Relaxed structures: Sc2NO

In Sc2NO, every Sc atom was replaced by Y or Lu. Each began in the structure of Sc2NO, and the atoms and the lattice relaxed within its symmetry.

Sc2NO (R-3m), relaxed in LDA (VASP):
{"group": "R-3m", "cell": {"a": 3.112, "c": 15.296}, "sites": [["N", "3b", 0, 0, 0.5], ["O", "3a", 0, 0, 0], ["Sc", "6c", 0, 0, 0.2467]]}

Sc2NO (R-3m), relaxed in BEEF-vdW (VASP):
{"group": "R-3m", "cell": {"a": 3.179, "c": 15.687}, "sites": [["N", "3b", 0, 0, 0.5], ["O", "3a", 0, 0, 0], ["Sc", "6c", 0, 0, 0.2456]]}

Sc2NO (R-3m), relaxed in MS2 (VASP):
{"group": "R-3m", "cell": {"a": 3.169, "c": 15.549}, "sites": [["N", "3b", 0, 0, 0.5], ["O", "3a", 0, 0, 0], ["Sc", "6c", 0, 0, 0.2466]]}

Y2NO (R-3m), relaxed in LDA (VASP):
{"group": "R-3m", "cell": {"a": 3.37, "c": 16.508}, "sites": [["N", "3b", 0, 0, 0.5], ["O", "3a", 0, 0, 0], ["Y", "6c", 0, 0, 0.2476]]}

Y2NO (R-3m), relaxed in MS2 (VASP):
{"group": "R-3m", "cell": {"a": 3.415, "c": 16.746}, "sites": [["N", "3b", 0, 0, 0.5], ["O", "3a", 0, 0, 0], ["Y", "6c", 0, 0, 0.2471]]}

Lu2NO (R-3m), relaxed in LDA (VASP):
{"group": "R-3m", "cell": {"a": 3.273, "c": 16.063}, "sites": [["Lu", "6c", 0, 0, 0.247], ["N", "3b", 0, 0, 0.5], ["O", "3a", 0, 0, 0]]}

Lu2NO (R-3m), relaxed in BEEF-vdW (VASP):
{"group": "R-3m", "cell": {"a": 3.353, "c": 16.525}, "sites": [["Lu", "6c", 0, 0, 0.2459], ["N", "3b", 0, 0, 0.5], ["O", "3a", 0, 0, 0]]}

Lu2NO (R-3m), relaxed in MS2 (VASP):
{"group": "R-3m", "cell": {"a": 3.305, "c": 16.312}, "sites": [["Lu", "6c", 0, 0, 0.2462], ["N", "3b", 0, 0, 0.5], ["O", "3a", 0, 0, 0]]}

Lu2NO (R-3m), relaxed in HSE06 (our DFT code):
{"group": "R-3m", "cell": {"a": 3.327, "c": 16.366}, "sites": [["Lu", "6c", 0, 0, 0.2463], ["N", "3b", 0, 0, 0.5], ["O", "3a", 0, 0, 0]]}

Y2NO (R-3m), held on the lattice of Sc2NO, relaxed in r2SCAN (our DFT code):
{"group": "R-3m", "cell": {"a": 3.156, "c": 15.542}, "sites": [["N", "3b", 0, 0, 0.5], ["O", "3a", 0, 0, 0], ["Y", "6c", 0, 0, 0.2489]]}

Y2NO (R-3m), held on the lattice of Sc2NO, relaxed in PBEsol (our DFT code):
{"group": "R-3m", "cell": {"a": 3.134, "c": 15.425}, "sites": [["N", "3b", 0, 0, 0.5], ["O", "3a", 0, 0, 0], ["Y", "6c", 0, 0, 0.2491]]}

Y2NO (R-3m), held on the lattice of Sc2NO, relaxed in LDA (VASP):
{"group": "R-3m", "cell": {"a": 3.112, "c": 15.296}, "sites": [["N", "3b", 0, 0, 0.5], ["O", "3a", 0, 0, 0], ["Y", "6c", 0, 0, 0.2493]]}

Y2NO (R-3m), held on the lattice of Sc2NO, relaxed in MS2 (VASP):
{"group": "R-3m", "cell": {"a": 3.169, "c": 15.549}, "sites": [["N", "3b", 0, 0, 0.5], ["O", "3a", 0, 0, 0], ["Y", "6c", 0, 0, 0.2489]]}

Y2NO (R-3m), held on the lattice of Sc2NO, relaxed in HSE06 (our DFT code):
{"group": "R-3m", "cell": {"a": 3.147, "c": 15.513}, "sites": [["N", "3b", 0, 0, 0.5], ["O", "3a", 0, 0, 0], ["Y", "6c", 0, 0, 0.2488]]}
